Relaxed structures: NiCdF6

In NiCdF6, one Cd atom in 4 was replaced by Zn or Ag. All runs used one cell of 32 atoms, in which the atoms and the lattice relaxed.

NiCdF6 (R-3), relaxed in r2SCAN (VASP):
{"group": "R-3", "cell": {"a": 4.944, "c": 13.83}, "sites": [["Cd", "3a", 0, 0, 0], ["F", "18f", 0.0248, 0.3053, 0.4252], ["Ni", "3b", 0, 0, 0.5]]}

NiCdF6 (R-3), relaxed in vdW-DF2 (VASP):
{"group": "R-3", "cell": {"a": 5.058, "c": 14.184}, "sites": [["Cd", "3a", 0, 0, 0], ["F", "18f", 0.0231, 0.6371, 0.0915], ["Ni", "3b", 0, 0, 0.5]]}

NiCdF6 (R-3), relaxed in BLYP (SIESTA):
{"group": "R-3", "cell": {"a": 5.011, "c": 13.961}, "sites": [["Cd", "3a", 0, 0, 0], ["F", "18f", 0.0184, 0.3893, 0.091], ["Ni", "3b", 0, 0, 0.5]]}

Zn substituting for Cd in NiCdF6 (R-3), 1 in 4, relaxed in r2SCAN (VASP):
{"group": "R-3", "cell": {"a": 9.817, "c": 13.686}, "sites": [["Cd", "9e", 0, 0.5, 0], ["F", "18f", 0.0042, 0.3448, 0.564], ["F", "18f", 0.0169, 0.8619, 0.576], ["F", "18f", 0.0288, 0.8433, 0.9163], ["F", "18f", 0.0318, 0.1824, 0.7543], ["Ni", "3b", 0, 0, 0.5], ["Ni", "9d", 0, 0.5, 0.5], ["Zn", "3a", 0, 0, 0]]}

Zn substituting for Cd in NiCdF6 (R-3), 1 in 4, relaxed in PBEsol (VASP):
{"group": "R-3", "cell": {"a": 9.888, "c": 13.629}, "sites": [["Cd", "9e", 0, 0.5, 0], ["F", "18f", 0.0024, 0.3445, 0.5644], ["F", "18f", 0.0148, 0.8612, 0.5763], ["F", "18f", 0.0298, 0.845, 0.9165], ["F", "18f", 0.0314, 0.1841, 0.7536], ["Ni", "3b", 0, 0, 0.5], ["Ni", "9d", 0, 0.5, 0.5], ["Zn", "3a", 0, 0, 0]]}

Zn substituting for Cd in NiCdF6 (R-3), 1 in 4, relaxed in vdW-DF2 (VASP):
{"group": "R-3", "cell": {"a": 10.046, "c": 14.04}, "sites": [["Cd", "9e", 0, 0.5, 0], ["F", "18f", 0.0052, 0.326, 0.8986], ["F", "18f", 0.0191, 0.8618, 0.5762], ["F", "18f", 0.0248, 0.8393, 0.9164], ["F", "18f", 0.0311, 0.1798, 0.7545], ["Ni", "3b", 0, 0, 0.5], ["Ni", "9d", 0, 0.5, 0.5], ["Zn", "3a", 0, 0, 0]]}

Zn substituting for Cd in NiCdF6 (R-3), 1 in 4, relaxed in BLYP (SIESTA):
{"group": "R-3", "cell": {"a": 9.94, "c": 13.828}, "sites": [["Cd", "9e", 0, 0.5, 0], ["F", "18f", 0.0033, 0.3201, 0.9011], ["F", "18f", 0.0195, 0.8327, 0.9163], ["F", "18f", 0.0228, 0.8629, 0.5765], ["F", "18f", 0.0313, 0.1765, 0.755], ["Ni", "3b", 0, 0, 0.5], ["Ni", "9d", 0, 0.5, 0.5], ["Zn", "3a", 0, 0, 0]]}

Ag substituting for Cd in NiCdF6 (R-3), 1 in 4, spin-polarized, relaxed in r2SCAN (VASP):
{"group": "R-3", "cell": {"a": 9.884, "c": 13.821}, "sites": [["Ag", "3a", 0, 0, 0], ["Cd", "9e", 0, 0.5, 0], ["F", "18f", 0.008, 0.353, 0.5703], ["F", "18f", 0.0132, 0.8603, 0.575], ["F", "18f", 0.0194, 0.8308, 0.9116], ["F", "18f", 0.0282, 0.1826, 0.7567], ["Ni", "3b", 0, 0, 0.5], ["Ni", "9d", 0, 0.5, 0.5]]}

Ag substituting for Cd in NiCdF6 (R-3), 1 in 4, spin-polarized, relaxed in PBEsol (VASP):
{"group": "R-3", "cell": {"a": 9.964, "c": 13.76}, "sites": [["Ag", "3a", 0, 0, 0], ["Cd", "9e", 0, 0.5, 0], ["F", "18f", 0.005, 0.3514, 0.5699], ["F", "18f", 0.0108, 0.8596, 0.5755], ["F", "18f", 0.0219, 0.8349, 0.9122], ["F", "18f", 0.0282, 0.1849, 0.7556], ["Ni", "3b", 0, 0, 0.5], ["Ni", "9d", 0, 0.5, 0.5]]}

Ag substituting for Cd in NiCdF6 (R-3), 1 in 4, spin-polarized, relaxed in vdW-DF2 (VASP):
{"group": "R-3", "cell": {"a": 10.104, "c": 14.181}, "sites": [["Ag", "3a", 0, 0, 0], ["Cd", "9e", 0, 0.5, 0], ["F", "18f", 0.0094, 0.3217, 0.9049], ["F", "18f", 0.0152, 0.826, 0.9112], ["F", "18f", 0.0158, 0.8602, 0.5754], ["F", "18f", 0.0279, 0.1797, 0.7567], ["Ni", "3b", 0, 0, 0.5], ["Ni", "9d", 0, 0.5, 0.5]]}

Ag substituting for Cd in NiCdF6 (R-3), 1 in 4, spin-polarized, relaxed in BLYP (SIESTA):
{"group": "R-3", "cell": {"a": 10.015, "c": 13.977}, "sites": [["Ag", "3a", 0, 0, 0], ["Cd", "9e", 0, 0.5, 0], ["F", "18f", 0.0081, 0.3165, 0.9073], ["F", "18f", 0.0105, 0.8181, 0.9101], ["F", "18f", 0.0191, 0.8614, 0.5757], ["F", "18f", 0.0286, 0.1767, 0.7569], ["Ni", "3b", 0, 0, 0.5], ["Ni", "9d", 0, 0.5, 0.5]]}
